Relaxed structures from a DFT study of Si on Al's site next to interstitial N in AlN (P63mc)

They can include metastable forms, forms that only their symmetry keeps from distorting, and reference structures, such as a clean host or a free molecule. Many lattices were held, and may come from another functional. Learned potentials proposed many of the starting structures, and made any amorphous part.

A supercell with the defect (79 Al, 81 N and 1 Si atoms), relaxed in r2SCAN:
161
Lattice="-12.4285 0 0 6.2142 -5.3817 9.9579 -1.5536 13.4542 0" pbc="T T T"
Al -9.26 1.83 0.021
Al -6.239 1.796 0.008
Al -3.172 1.77 0.014
Al -1.542 4.439 0.022
Al -10.803 4.537 0.011
Al -7.741 4.5 0.001
Al -3.093 7.154 -0.001
Al -4.682 9.82 0.008
Al -3.167 12.492 0.009
Al -12.469 12.585 0.018
Al -9.331 12.561 0.002
Si -12.179 1.943 0.186
N -1.183 1.127 0.251
N -1.582 -0.967 1.913
N -10.883 -0.871 1.907
N -7.769 -0.893 1.902
N -4.671 -0.905 1.901
N -9.264 1.807 1.911
N -6.217 1.797 1.909
N -3.176 1.806 1.92
N -10.827 4.53 1.9
N -7.747 4.492 1.898
N -4.65 4.49 1.896
N -1.53 4.471 1.911
N -9.306 7.191 1.895
N -6.207 7.171 1.896
N -3.1 7.168 1.899
N 0.004 7.175 1.889
N -4.673 9.841 1.908
N -10.88 9.874 1.896
N -7.768 9.865 1.898
N -1.555 9.867 1.892
N 0.231 1.93 1.957
Al -1.507 0.922 2.234
Al -7.74 0.895 2.509
Al -4.672 0.886 2.505
Al -9.293 3.602 2.503
Al -6.198 3.588 2.493
Al -3.107 3.579 2.497
Al -10.861 6.309 2.486
Al -7.755 6.281 2.484
Al -4.656 6.278 2.491
Al -1.549 6.278 2.489
Al -9.321 8.981 2.482
Al -6.221 8.959 2.492
Al -3.11 8.966 2.487
Al -0.009 8.969 2.474
Al -4.68 11.64 2.499
Al -10.878 11.669 2.481
Al -7.77 11.657 2.488
Al -1.566 11.66 2.492
Al -10.779 0.901 2.554
Al 0.056 3.675 2.551
N -1.52 0.913 4.28
N -9.319 -1.782 4.375
N -6.216 -1.799 4.394
N -3.115 -1.797 4.399
N 0.009 -1.794 4.386
N -7.755 0.892 4.409
N -4.66 0.887 4.404
N 1.584 0.897 4.424
N -9.31 3.59 4.399
N -6.205 3.587 4.395
N -3.101 3.597 4.393
N 0.013 3.611 4.42
N -7.756 6.275 4.378
N -4.663 6.282 4.394
N -1.555 6.281 4.388
N 1.545 6.277 4.373
N -9.33 8.968 4.385
N -6.222 8.968 4.396
N -3.114 8.969 4.388
N -0.017 8.963 4.365
Al -1.548 -0.868 4.923
Al -3.074 1.783 4.925
Al -9.324 7.155 4.938
Al 1.525 9.873 4.933
Al -7.764 -0.904 4.988
Al -4.661 -0.902 4.985
Al 1.557 -0.901 4.987
Al -9.3 1.799 5.005
Al -6.201 1.794 4.99
Al 0.001 1.792 4.954
Al -7.756 4.486 4.984
Al -4.654 4.486 4.984
Al -1.553 4.491 4.989
Al 1.568 4.493 4.997
Al -6.215 7.178 4.986
Al -3.108 7.177 4.979
Al -0.002 7.178 4.978
Al -7.774 9.864 4.97
Al -4.664 9.867 4.981
Al -1.561 9.868 4.973
N 3.056 -3.579 6.804
N -1.55 -0.887 6.847
N -3.095 1.792 6.849
N -9.338 7.125 6.807
N -6.243 -3.603 6.886
N -3.122 -3.587 6.887
N -0.018 -3.586 6.868
N -7.754 -0.917 6.899
N -4.664 -0.906 6.892
N 1.56 -0.902 6.882
N -6.21 1.792 6.888
N 0.005 1.787 6.862
N 3.123 1.787 6.897
N -7.764 4.484 6.883
N -4.663 4.492 6.885
N -1.554 4.486 6.883
N 1.557 4.469 6.883
N -6.225 7.193 6.898
N -3.115 7.175 6.88
N -0.005 7.173 6.877
Al 3.04 8.93 7.314
Al -6.204 -1.818 7.47
Al -3.091 -1.785 7.456
Al -0.003 -1.793 7.455
Al 3.105 -1.816 7.461
Al -7.756 0.882 7.478
Al -4.647 0.902 7.451
Al -1.548 0.898 7.454
Al 1.557 0.893 7.463
Al -6.214 3.589 7.471
Al -3.107 3.585 7.457
Al -0.002 3.577 7.462
Al 3.111 3.583 7.477
Al -7.788 6.283 7.46
Al -4.67 6.287 7.475
Al -1.559 6.278 7.472
Al 1.543 6.26 7.476
Al -6.234 8.989 7.468
Al -3.114 8.969 7.463
Al -0.021 8.97 7.471
N 4.215 -4.756 9.089
N -1.569 -4.486 9.361
N 1.467 -4.492 9.366
N -4.667 -4.385 9.414
N -6.123 -1.837 9.415
N -3.075 -1.776 9.366
N 0.006 -1.792 9.362
N 3.126 -1.823 9.361
N -4.647 0.916 9.355
N -1.552 0.9 9.359
N 1.563 0.885 9.365
N 4.682 0.855 9.378
N -6.221 3.592 9.369
N -3.118 3.599 9.361
N -0.017 3.558 9.362
N 3.111 3.569 9.375
N 1.499 6.191 9.37
N -7.788 6.297 9.36
N -4.694 6.31 9.377
N -1.578 6.271 9.368
Al 1.568 -0.909 9.953
Al -6.21 1.794 9.952
Al -3.095 1.812 9.952
Al 0.006 1.78 9.955
Al -4.671 4.5 9.952
Al -1.556 4.481 9.952
Al 4.652 4.491 9.955
Al -0.015 7.166 9.952
